Relaxed crystal structures

Cr2Si (Immm), relaxed in r2SCAN:
{"group": "Immm", "cell": {"a": 3.071, "b": 3.842, "c": 12.952}, "sites": [["Cr", "2a", 0, 0, 0], ["Cr", "2c", 0.5, 0.5, 0], ["Cr", "4j", 0.5, 0, 0.171], ["Si", "4j", 0.5, 0, 0.357]]}

Cr2Si (P31m), relaxed in r2SCAN:
{"group": "P31m", "cell": {"a": 7.073, "c": 2.745}, "sites": [["Cr", "3c", 0.3006, 0, 0], ["Cr", "3c", 0.6332, 0, 0.3959], ["Si", "1a", 0, 0, 0.4898], ["Si", "2b", "1/3", "2/3", 0.8987]]}

Cr2Si (P-62m), no spin, relaxed in r2SCAN:
{"group": "P-62m", "cell": {"a": 6.473, "c": 2.904}, "sites": [["Cr", "3f", 0.3907, 0, 0], ["Cr", "3g", 0.7275, 0, 0.5], ["Si", "1a", 0, 0, 0], ["Si", "2d", "1/3", "2/3", 0.5]]}

Cr2Si (Cmcm), relaxed in r2SCAN:
{"group": "Cmcm", "cell": {"a": 12.183, "b": 20.931, "c": 4.737}, "sites": [["Cr", "4c", 0, 0.2449, 0.25], ["Cr", "4c", 0, 0.5814, 0.25], ["Cr", "4c", 0, 0.9083, 0.25], ["Cr", "8g", 0.1191, 0.1236, 0.25], ["Cr", "8g", 0.1182, 0.4599, 0.25], ["Cr", "8g", 0.122, 0.7927, 0.25], ["Cr", "4c", 0, 0.0293, 0.25], ["Cr", "8e", 0.1735, 0, 0], ["Cr", "16h", 0.3339, 0.1674, -0.0014], ["Si", "4c", 0, 0.3655, 0.25], ["Si", "4c", 0, 0.7009, 0.25], ["Si", "8g", 0.1996, 0.2312, 0.25], ["Si", "8g", 0.1992, 0.5675, 0.25], ["Si", "8g", 0.2009, 0.8998, 0.25]]}

Cr2Si (I4/mcm), relaxed in r2SCAN:
{"group": "I4/mcm", "cell": {"a": 5.758, "c": 4.827}, "sites": [["Si", "4a", 0, 0, 0.25], ["Cr", "8h", 0.1568, 0.6568, 0]]}

Cr2Si (Cmcm), relaxed in r2SCAN:
{"group": "Cmcm", "cell": {"a": 12.213, "b": 7.037, "c": 14.148}, "sites": [["Cr", "4c", 0, 0.744, 0.25], ["Cr", "8f", 0, 0.7393, 0.5761], ["Cr", "8g", 0.1209, 0.3823, 0.25], ["Cr", "16h", 0.12, 0.3808, 0.5859], ["Cr", "4c", 0, 0.1086, 0.25], ["Cr", "8e", 0.1669, 0, 0], ["Cr", "16h", 0.1686, 0.0039, 0.1662], ["Si", "8f", 0, 0.0937, 0.5898], ["Si", "8g", 0.2019, 0.7059, 0.25], ["Si", "16h", 0.201, 0.7, 0.5842]]}

Cr2Si (P-3m1), relaxed in r2SCAN:
{"group": "P-3m1", "cell": {"a": 4.092, "c": 4.955}, "sites": [["Cr", "1a", 0, 0, 0], ["Cr", "1b", 0, 0, 0.5], ["Cr", "2d", "1/3", "2/3", 0.1795], ["Si", "2d", "1/3", "2/3", 0.6868]]}

Cr2Si (Immm), relaxed in r2SCAN:
{"group": "Immm", "cell": {"a": 4.085, "b": 12.326, "c": 5.72}, "sites": [["Si", "2a", 0, 0, 0], ["Cr", "4g", 0, 0.3353, 0], ["Si", "2c", 0.5, 0.5, 0], ["Si", "4h", 0, 0.326, 0.5], ["Cr", "4j", 0.5, 0, 0.2405], ["Cr", "8l", 0, 0.1641, 0.2458]]}

Cr2Si (P42/mmc), relaxed in r2SCAN:
{"group": "P4_2/mmc", "cell": {"a": 4.557, "c": 13.58}, "sites": [["Si", "2e", 0, 0, 0.25], ["Cr", "4g", 0, 0, 0.0815], ["Si", "2c", 0, 0.5, 0], ["Cr", "4k", 0.253, 0.5, 0.5], ["Si", "4i", 0, 0.5, 0.3355], ["Cr", "8p", 0.5, 0.2484, 0.3331]]}

Cr2Si (Pnma), relaxed in r2SCAN:
{"group": "Pnma", "cell": {"a": 7.118, "b": 2.863, "c": 7.688}, "sites": [["Cr", "4c", 0.8935, 0.25, 0.0799], ["Cr", "4c", 0.9404, 0.25, 0.6636], ["Si", "4c", 0.2604, 0.25, 0.1298]]}

Cr2Si (C2/m), relaxed in r2SCAN:
{"group": "C2/m", "cell": {"a": 17.079, "b": 4.609, "c": 4.561, "beta": 96.69}, "sites": [["Cr", "4i", 0.069, 0, 0.5311], ["Cr", "4i", 0.216, 0, 0.607], ["Cr", "4i", 0.4985, 0, 0.2501], ["Cr", "8j", 0.1304, 0.2551, 0.0553], ["Si", "2a", 0, 0, 0], ["Si", "4i", 0.2548, 0, 0.1238], ["Si", "4i", 0.369, 0, 0.4609]]}
